Relaxed structures: Ba4N2HBr

In Ba4N2HBr, every Br atom was replaced by Cl or I. Each began in the structure of Ba4N2HBr, and the atoms and the lattice relaxed within its symmetry.

Ba4N2HBr (R-3m), relaxed in LDA (VASP):
{"group": "R-3m", "cell": {"a": 3.968, "c": 43.435}, "sites": [["Ba", "6c", 0, 0, 0.1102], ["Ba", "6c", 0, 0, 0.3759], ["Br", "3b", 0, 0, 0.5], ["H", "3a", 0, 0, 0], ["N", "6c", 0, 0, 0.2567]]}

Ba4N2HBr (R-3m), relaxed in vdW-DF3-opt2 (Quantum ESPRESSO):
{"group": "R-3m", "cell": {"a": 4.059, "c": 44.162}, "sites": [["Ba", "6c", 0, 0, 0.1102], ["Ba", "6c", 0, 0, 0.376], ["Br", "3b", 0, 0, 0.5], ["H", "3a", 0, 0, 0], ["N", "6c", 0, 0, 0.2567]]}

Ba4N2HCl (R-3m), relaxed in vdW-DF3-opt2 (Quantum ESPRESSO):
{"group": "R-3m", "cell": {"a": 4.042, "c": 43.293}, "sites": [["Ba", "6c", 0, 0, 0.1128], ["Ba", "6c", 0, 0, 0.377], ["Cl", "3b", 0, 0, 0.5], ["H", "3a", 0, 0, 0], ["N", "6c", 0, 0, 0.2549]]}

Ba4N2HCl (R-3m), relaxed in HSE06 (our DFT code):
{"group": "R-3m", "cell": {"a": 4.051, "c": 43.597}, "sites": [["Ba", "6c", 0, 0, 0.1124], ["Ba", "6c", 0, 0, 0.3781], ["Cl", "3b", 0, 0, 0.5], ["H", "3a", 0, 0, 0], ["N", "6c", 0, 0, 0.2546]]}

Ba4N2HI (R-3m), relaxed in LDA (VASP):
{"group": "R-3m", "cell": {"a": 4.003, "c": 44.598}, "sites": [["Ba", "6c", 0, 0, 0.1065], ["Ba", "6c", 0, 0, 0.3745], ["H", "3a", 0, 0, 0], ["I", "3b", 0, 0, 0.5], ["N", "6c", 0, 0, 0.2593]]}

Ba4N2HI (R-3m), relaxed in vdW-DF3-opt2 (Quantum ESPRESSO):
{"group": "R-3m", "cell": {"a": 4.093, "c": 45.352}, "sites": [["Ba", "6c", 0, 0, 0.1066], ["Ba", "6c", 0, 0, 0.3746], ["H", "3a", 0, 0, 0], ["I", "3b", 0, 0, 0.5], ["N", "6c", 0, 0, 0.2592]]}

Ba4N2HI (R-3m), relaxed in r2SCAN+D3(BJ)-ATM (our DFT code):
{"group": "R-3m", "cell": {"a": 4.097, "c": 45.389}, "sites": [["Ba", "6c", 0, 0, 0.1063], ["Ba", "6c", 0, 0, 0.3749], ["H", "3a", 0, 0, 0], ["I", "3b", 0, 0, 0.5], ["N", "6c", 0, 0, 0.2592]]}

Ba4N2HI (R-3m), held on the lattice of Ba4N2HBr, relaxed in r2SCAN (our DFT code):
{"group": "R-3m", "cell": {"a": 4.076, "c": 44.442}, "sites": [["Ba", "6c", 0, 0, 0.106], ["Ba", "6c", 0, 0, 0.3738], ["H", "3a", 0, 0, 0], ["I", "3b", 0, 0, 0.5], ["N", "6c", 0, 0, 0.2599]]}

Ba4N2HI (R-3m), held on the lattice of Ba4N2HBr, relaxed in PBEsol (our DFT code):
{"group": "R-3m", "cell": {"a": 4.017, "c": 43.902}, "sites": [["Ba", "6c", 0, 0, 0.1062], ["Ba", "6c", 0, 0, 0.3735], ["H", "3a", 0, 0, 0], ["I", "3b", 0, 0, 0.5], ["N", "6c", 0, 0, 0.2599]]}

Ba4N2HI (R-3m), held on the lattice of Ba4N2HBr, relaxed in vdW-DF3-opt2 (Quantum ESPRESSO):
{"group": "R-3m", "cell": {"a": 4.059, "c": 44.161}, "sites": [["Ba", "6c", 0, 0, 0.1063], ["Ba", "6c", 0, 0, 0.3732], ["H", "3a", 0, 0, 0], ["I", "3b", 0, 0, 0.5], ["N", "6c", 0, 0, 0.2601]]}

Ba4N2HI (R-3m), held on the lattice of Ba4N2HBr, relaxed in HSE06 (our DFT code):
{"group": "R-3m", "cell": {"a": 4.069, "c": 44.459}, "sites": [["Ba", "6c", 0, 0, 0.1061], ["Ba", "6c", 0, 0, 0.3743], ["H", "3a", 0, 0, 0], ["I", "3b", 0, 0, 0.5], ["N", "6c", 0, 0, 0.2597]]}
